Relaxed surfaces of Ti4C3Si (P63/mmc)

Miller indices refer to the conventional cell with roughly a = 3.1 Å, c = 22.6 Å. A slab's termination, or an adsorbate's site, needn't be the most stable one. Unless it was free, the lattice is the bulk crystal's, which may come from another functional.

A (10-10) slab (24 C, 8 Si and 32 Ti atoms), relaxed in r2SCAN:
64
Lattice="3.0708 0 0 0 22.6213 0 0 0 29.7699" pbc="T T F"
Si 0 16.966 7.724
Ti 1.535 14.925 8.442
Ti 1.535 19.007 8.442
C 0 13.77 9.14
C 0 20.162 9.14
Si 1.535 16.966 10.065
Ti 1.535 12.559 10.159
Ti 1.535 21.373 10.159
C 0 0.012 10.894
C 0 11.299 10.894
Ti 0 14.937 10.97
Ti 0 18.995 10.97
Ti 1.535 1.145 11.847
Ti 1.535 10.165 11.847
C 1.535 13.833 11.842
C 1.535 20.099 11.842
C 0 2.528 12.6
C 0 8.783 12.6
Si 0 16.966 12.644
Ti 0 12.559 12.74
Ti 0 21.373 12.74
Ti 1.535 3.59 13.454
Ti 1.535 7.721 13.454
C 1.535 11.318 13.568
Ti 1.535 14.971 13.623
Ti 1.535 18.961 13.623
C 1.535 22.614 13.568
Si 0 5.655 14.295
Ti 0 1.214 14.433
Ti 0 10.097 14.433
C 0 13.866 14.495
C 0 20.066 14.495
C 1.535 2.555 15.275
C 1.535 8.756 15.275
Ti 1.535 12.524 15.337
Ti 1.535 21.408 15.337
Si 1.535 16.966 15.475
Ti 0 3.66 16.147
Ti 0 7.65 16.147
C 0 0.008 16.202
C 0 11.303 16.202
Ti 0 14.901 16.315
Ti 0 19.031 16.315
Ti 1.535 1.248 17.03
Ti 1.535 10.063 17.03
Si 1.535 5.655 17.126
C 1.535 13.838 17.17
C 1.535 20.093 17.17
C 0 2.523 17.927
C 0 8.788 17.927
Ti 0 12.456 17.923
Ti 0 21.476 17.923
Ti 1.535 3.626 18.8
Ti 1.535 7.684 18.8
C 1.535 11.323 18.876
C 1.535 22.609 18.876
Ti 0 1.249 19.611
Ti 0 10.062 19.611
Si 0 5.655 19.705
C 1.535 2.459 20.63
C 1.535 8.852 20.63
Ti 0 3.615 21.328
Ti 0 7.696 21.328
Si 1.535 5.655 22.046

A (10-11) slab (24 C, 8 Si and 32 Ti atoms), relaxed in r2SCAN with the first 38 atoms held:
64
Lattice="3.0708 0 0 1.5354 22.7771 0 0 0 29.8702" pbc="T T F"
C 3.071 10.612 11.735
Ti 1.535 20.749 12.034
Ti 3.071 14.215 12.159
C 3.071 1.688 12.471
Ti 1.535 9.309 12.475
Ti 3.071 18.243 12.632
C 1.535 13.025 12.912
C 3.071 21.846 13.056
C 3.071 7.889 13.2
Ti 1.535 2.671 13.479
Ti 3.071 11.605 13.637
C 1.535 19.226 13.64
Ti 1.535 6.7 13.953
Ti 3.071 0.165 14.077
Si 3.071 16.022 14.156
C 1.535 10.302 14.376
Si 3.071 4.582 14.597
Ti 3.071 20.439 14.676
Ti 1.535 13.904 14.8
C 1.535 1.378 15.113
Ti 3.071 8.998 15.116
Ti 1.535 17.933 15.274
C 3.071 12.715 15.553
C 1.535 21.535 15.697
C 1.535 7.578 15.841
Ti 3.071 2.36 16.121
Ti 1.535 11.295 16.278
C 3.071 18.915 16.282
Ti 3.071 6.389 16.594
Ti 3.071 22.632 16.719
Si 1.535 15.711 16.798
C 3.071 9.991 17.018
Si 1.535 4.271 17.238
Ti 1.535 20.128 17.317
Ti 3.071 13.594 17.441
C 3.071 1.067 17.754
Ti 1.535 8.688 17.757
C 1.535 12.404 18.194
Ti 3.071 18.856 7.617
C 1.535 19.907 8.311
Si 3.071 16.577 8.881
Ti 3.071 21.038 9.524
Ti 1.535 14.502 9.626
Ti 1.535 18.529 10.032
C 3.071 13.28 10.213
C 1.535 22.203 10.39
C 3.071 19.573 11.014
Ti 1.535 11.948 11.108
Ti 1.535 0.454 11.511
Si 1.535 16.34 11.512
C 3.071 21.168 18.386
C 3.071 7.31 18.485
Ti 1.535 2.066 18.74
Ti 3.071 10.978 18.84
Ti 1.535 6.095 19.21
Ti 1.535 22.362 19.261
C 1.535 9.737 19.69
Si 3.071 3.978 19.867
Ti 3.071 8.394 20.289
C 1.535 0.673 20.416
Ti 3.071 1.744 21.239
C 1.535 7.065 21.163
Ti 3.071 5.836 21.716
Si 1.535 3.709 22.167

A (0001) slab (12 C, 4 Si and 16 Ti atoms), relaxed in r2SCAN with the first 18 atoms held:
32
Lattice="3.0708 0 0 0 5.3188 0 0 0 35.293" pbc="T T F"
Ti 1.535 0.886 11.797
Ti 0 3.546 11.797
C 0 0 13.005
C 1.535 2.659 13.005
Ti 0 1.773 14.214
Ti 1.535 4.432 14.214
C 1.535 0.886 15.539
C 0 3.546 15.539
Ti 0 0 16.632
Ti 1.535 2.659 16.632
Si 0 1.773 18.661
Si 1.535 4.432 18.661
Ti 0 0 20.689
Ti 1.535 2.659 20.689
C 1.535 0.886 21.782
C 0 3.546 21.782
Ti 0 1.773 23.108
Ti 1.535 4.432 23.108
Si 1.535 1.095 7.249
Si 0 2.956 7.303
Ti 0 0.025 9.293
Ti 1.535 2.642 9.456
C 1.535 4.447 10.417
C 0 1.755 10.504
C 0 0 24.32
C 1.535 2.659 24.32
Ti 1.535 0.886 25.508
Ti 0 3.545 25.508
C 0 1.772 26.893
C 1.535 4.431 26.893
Ti 1.535 2.658 27.903
Ti 0 5.318 27.903

A (10-12) slab (24 C, 8 Si and 32 Ti atoms), relaxed in r2SCAN with the first 38 atoms held:
64
Lattice="3.0708 0 0 0 23.2382 0 0 0 29.3043" pbc="T T F"
Ti 0 13.324 11.599
C 0 6.921 11.915
Ti 0 22.385 11.908
C 1.535 12.057 12.212
Ti 1.535 19.83 12.218
Ti 1.535 5.654 12.528
Ti 0 17.273 12.528
Ti 0 10.563 12.771
Si 0 3.476 12.926
C 1.535 0.235 13.075
C 1.535 9.184 13.358
C 0 20.803 13.358
C 1.535 18.134 13.641
Si 0 14.892 13.789
Ti 0 7.805 13.944
Ti 0 1.096 14.188
Ti 1.535 12.715 14.188
C 1.535 6.312 14.504
Ti 1.535 21.777 14.497
C 0 11.448 14.801
Ti 0 19.221 14.807
Ti 0 5.045 15.116
Ti 1.535 16.664 15.116
Ti 1.535 9.955 15.36
Si 1.535 2.868 15.515
C 0 22.864 15.664
C 0 8.576 15.947
C 1.535 20.195 15.947
C 0 17.525 16.23
Si 1.535 14.284 16.378
Ti 1.535 7.197 16.533
Ti 1.535 0.487 16.777
Ti 0 12.106 16.777
C 0 5.703 17.092
Ti 0 21.168 17.086
C 1.535 10.839 17.389
Ti 1.535 18.613 17.396
Ti 1.535 4.436 17.705
Ti 0 18.428 7.613
C 1.535 19.4 8.413
Si 0 16.029 8.629
Ti 1.535 13.881 9.114
C 0 12.605 9.559
Ti 0 20.388 9.741
Ti 1.535 17.847 9.978
Ti 1.535 11.166 10.293
C 0 9.763 10.734
C 1.535 21.47 10.717
C 0 18.777 11.07
Si 1.535 15.506 11.193
Ti 1.535 8.418 11.435
Ti 0 9.342 17.869
Si 0 2.254 18.111
C 1.535 22.221 18.235
C 1.535 7.997 18.571
C 0 19.528 18.587
Ti 0 6.594 19.012
Ti 0 23.151 19.326
Ti 1.535 20.611 19.563
C 1.535 5.155 19.745
Ti 0 3.879 20.19
Si 1.535 1.731 20.676
C 0 21.599 20.891
Ti 1.535 22.57 21.692
